Relaxed crystal structures

LaAl2 (P4/nmm), relaxed in r2SCAN:
{"group": "P4/nmm", "origin": 1, "cell": {"a": 4.383, "c": 7.636}, "sites": [["Al", "2a", 0, 0, 0], ["Al", "2c", 0, 0.5, 0.2129], ["La", "2c", 0, 0.5, 0.6681]]}

SrYAl6 (P4/nmm), relaxed in r2SCAN:
{"group": "P4/nmm", "origin": 1, "cell": {"a": 4.332, "c": 18.565}, "sites": [["Al", "2a", 0, 0, 0], ["Al", "2c", 0, 0.5, 0.083], ["Sr", "2c", 0, 0.5, 0.8479], ["Al", "2c", 0, 0.5, 0.2257], ["Al", "4f", 0, 0, 0.3079], ["Al", "2c", 0, 0.5, 0.598], ["Y", "2c", 0, 0.5, 0.4327]]}

La2Al4H (P-4m2), relaxed in r2SCAN:
{"group": "P-4m2", "cell": {"a": 4.348, "c": 7.726}, "sites": [["Al", "1a", 0, 0, 0], ["Al", "1b", 0.5, 0.5, 0], ["Al", "2g", 0, 0.5, 0.2079], ["La", "2g", 0, 0.5, 0.6611], ["H", "1d", 0, 0, 0.5]]}

SrLaAl6 (P4/nmm), relaxed in r2SCAN:
{"group": "P4/nmm", "origin": 1, "cell": {"a": 4.427, "c": 18.774}, "sites": [["Al", "2a", 0, 0, 0], ["Al", "2c", 0, 0.5, 0.0797], ["Sr", "2c", 0, 0.5, 0.8517], ["Al", "2c", 0, 0.5, 0.2202], ["Al", "4f", 0, 0, 0.2992], ["Al", "2c", 0, 0.5, 0.6122], ["La", "2c", 0, 0.5, 0.4297]]}
